Relaxed surfaces of Gd2NiO4 (I4/mmm)

Miller indices refer to the conventional cell with roughly a = 3.8 Å, c = 12.0 Å. A slab's termination, or an adsorbate's site, needn't be the most stable one. Unless it was free, the lattice is the bulk crystal's, which may come from another functional.

A (110) slab (12 Gd, 6 Ni and 24 O atoms), relaxed in r2SCAN+rVV10+U with the first 16 atoms held:
42
Lattice="5.3499 0 0 -2.6749 5.9454 0 0 0 31.4321" pbc="T T F"
O 1.337 0 13.041
O 4.012 0 13.041
Ni 0 0 14.378
Gd 2.675 1.611 14.378
O 0 2.142 14.378
O 2.675 3.804 14.378
Gd 0 4.335 14.378
O 1.337 0 15.716
O 4.012 0 15.716
Ni 2.675 0 17.054
Gd 0 1.611 17.054
O 2.675 2.142 17.054
O 0 3.804 17.054
Gd 2.675 4.335 17.054
O 1.337 0 18.391
O 4.012 0 18.391
O 3.444 0 7.94
Ni 5.221 0 8.901
Gd 2.849 1.66 9.247
Gd 0.174 4.285 9.247
O -0.133 2.078 9.281
O 2.542 3.867 9.281
O 1.438 0 10.135
O 4.179 0 10.524
Ni 2.676 0 11.692
Gd 0.085 1.614 11.713
O 2.58 2.115 11.743
O -0.095 3.831 11.743
Gd 2.76 4.331 11.713
Ni 0.001 0 19.74
Gd 2.759 1.614 19.719
O -0.095 2.115 19.689
O 2.58 3.831 19.689
Gd 0.085 4.331 19.719
O 1.504 0 20.908
O 4.113 0 21.297
Gd 0.174 1.66 22.185
O 2.542 2.078 22.151
O -0.133 3.867 22.151
Gd 2.849 4.285 22.185
Ni 2.546 0 22.531
O 0.769 0 23.492

A (101) slab (20 Gd, 10 Ni and 40 O atoms), relaxed in r2SCAN+rVV10+U with the first 28 atoms held:
70
Lattice="6.5194 0 0 2.1951 7.241 0 0 0 32.7564" pbc="T T F"
O 3.776 0.833 13.098
O 4.873 4.454 13.098
Gd 5.793 2.198 13.586
Gd 6.891 5.819 13.586
O 1.274 1.592 14.251
O 2.371 5.213 14.251
Ni 3.227 1 14.9
O 3.776 2.81 14.9
Ni 4.324 4.62 14.9
O 4.873 6.431 14.9
O 5.18 0.408 15.55
O 6.277 4.028 15.55
Gd 1.758 3.422 16.214
Gd 2.855 7.043 16.214
O 2.678 1.167 16.703
O 3.776 4.787 16.703
Gd 4.696 2.532 17.191
Gd 5.793 6.152 17.191
O 6.696 1.925 17.856
O 7.793 5.546 17.856
Ni 2.129 1.333 18.505
O 2.678 3.144 18.505
Ni 3.227 4.954 18.505
O 3.776 6.764 18.505
O 4.082 0.741 19.155
O 5.18 4.362 19.155
Gd 6.082 0.135 19.82
Gd 7.18 3.756 19.82
Ni 5.574 0.29 7.718
O 5.741 2.215 7.741
Ni 6.671 3.911 7.718
O 6.839 5.836 7.741
O 1.723 3.433 8.869
O 2.82 7.054 8.869
Gd 3.839 2.79 9.186
Gd 4.937 6.411 9.186
O 4.458 0.627 9.293
O 5.555 4.247 9.293
Gd 6.879 1.867 9.999
Gd 7.976 5.487 9.999
O 2.301 1.282 10.859
O 3.398 4.902 10.859
Ni 4.289 0.677 11.27
O 4.858 2.482 11.271
Ni 5.387 4.298 11.27
O 5.956 6.103 11.271
O 6.205 0.099 11.964
O 7.302 3.719 11.964
Gd 2.804 3.104 12.632
Gd 3.901 6.724 12.632
O 1.506 1.522 20.308
O 2.603 5.143 20.308
Gd 3.655 2.849 20.742
Gd 4.753 6.469 20.742
O 5.669 2.236 21.433
O 6.767 5.856 21.433
O 1.583 3.474 22.128
O 2.681 7.095 22.128
Ni 1.049 1.661 22.185
Ni 2.146 5.281 22.185
O 3.065 1.05 22.438
O 4.162 4.671 22.438
Gd 4.973 0.472 23.358
Gd 6.071 4.093 23.358
Gd 2.715 3.131 24.109
Gd 3.812 6.751 24.109
O 1.011 1.67 24.305
O 4.747 2.516 24.339
O 2.109 5.291 24.305
O 5.845 6.137 24.339
